Relaxed structures from a DFT study of the aqueous cleavage of the Si-H bond of Si(OSiH3)(SiH3)(OH)-H (a cluster model of silicon with oxygen) by HF; 3 further explicit waters

They can include metastable forms and fragments. Learned potentials proposed many of the starting structures.

The reactants' complex (1 F, 15 H, 5 O and 3 Si atoms, singlet), relaxed in B3LYP-D4 in a continuum of water:
24
pbc="F F F"
O -0.877 1.281 0.602
Si 0.51 1.787 -0.142
Si 0.036 2.576 -2.306
O 1.597 0.555 -0.243
Si 2.031 -0.88 -0.925
H 1.092 2.808 0.757
F -1.233 -2.831 0.178
O -0.044 -2.412 2.222
O -0.748 0.015 3.035
O -2.282 -0.501 -0.773
H -1.449 0.635 0.09
H -0.591 1.492 -3.11
H -0.902 3.728 -2.253
H 1.283 3.008 -2.993
H 3.327 -0.705 -1.621
H 0.998 -1.315 -1.897
H 2.174 -1.896 0.143
H -0.709 -2.647 1.05
H -0.261 -1.49 2.554
H 0.913 -2.418 2.059
H -0.791 0.544 2.202
H -0.087 0.461 3.587
H -1.915 -1.37 -0.498
H -2.071 -0.424 -1.717

The products' complex (1 F, 15 H, 5 O and 3 Si atoms, singlet), relaxed in B3LYP-D4 in a continuum of water:
24
pbc="F F F"
O 0.59 -0.885 -1.137
Si -1.004 -0.585 -1.267
Si -1.424 0.655 -3.2
O -1.592 0.14 0.065
Si -1.366 1.04 1.431
H -1.306 -3.05 1.658
F -1.792 -2.004 -1.344
O 2.581 0.532 1.891
O 2.177 1.441 -0.68
O 1.568 -1.864 1.08
H 0.957 -1.318 -0.297
H -2.885 0.883 -3.341
H -0.732 1.964 -3.082
H -0.917 -0.064 -4.396
H -0.468 2.181 1.135
H -0.767 0.194 2.489
H -2.691 1.535 1.867
H 0.84 -2.156 1.65
H -1.363 -2.469 2.147
H 1.64 0.671 -0.965
H 2.031 1.02 2.521
H 1.573 2.198 -0.741
H 2.435 0.975 1.019
H 1.915 -1.032 1.496

An intermediate (1 F, 15 H, 5 O and 3 Si atoms, singlet), relaxed in B3LYP-D4 in a continuum of water:
24
pbc="F F F"
O 1.082 0.932 1.715
Si -0.496 1.301 1.191
Si -0.859 1.91 -1.056
O -0.784 -0.48 0.872
Si -2.025 -1.362 1.505
H -1.593 1.3 2.201
F -0.205 3.012 1.539
O 0.477 -1.132 -3.15
O 0.829 -1.702 -0.64
O 2.872 -0.556 0.362
H 1.552 1.73 2.004
H -1.412 0.832 -1.926
H 0.417 2.356 -1.689
H -1.801 3.063 -1.159
H -1.943 -1.426 2.987
H -3.343 -0.784 1.135
H -1.928 -2.735 0.95
H 2.283 0.008 0.932
H -0.28 -0.529 -3.239
H 1.229 -0.641 -3.519
H 0.125 -1.203 -0.056
H 1.731 -1.327 -0.318
H 0.698 -1.451 -1.616
H 3.376 -1.114 0.975

An intermediate (1 F, 15 H, 5 O and 3 Si atoms, singlet), relaxed in B3LYP-D4 in a continuum of water:
24
pbc="F F F"
O 1.197 -0.821 -0.649
Si -0.136 -1.64 0.818
Si -0.996 -2.814 -1.02
O -0.645 -0.08 1.044
Si -1.799 0.782 1.833
H 1.152 -1.987 1.45
F -1.11 -2.359 2.01
O 2.802 0.878 0.675
O 1.106 2.864 -0.162
O -0.139 1.159 -2.008
H 0.731 -0.172 -1.233
H -0.04 -3.879 -1.433
H -2.297 -3.469 -0.711
H -1.2 -1.915 -2.189
H -1.679 0.614 3.302
H -1.599 2.21 1.487
H -3.155 0.357 1.405
H 1.884 -0.269 -0.18
H 0.601 2.334 -0.819
H 3.684 1.044 0.31
H 0.457 3.096 0.52
H 2.261 1.669 0.425
H -1.102 1.065 -1.927
H 0.022 1.334 -2.949
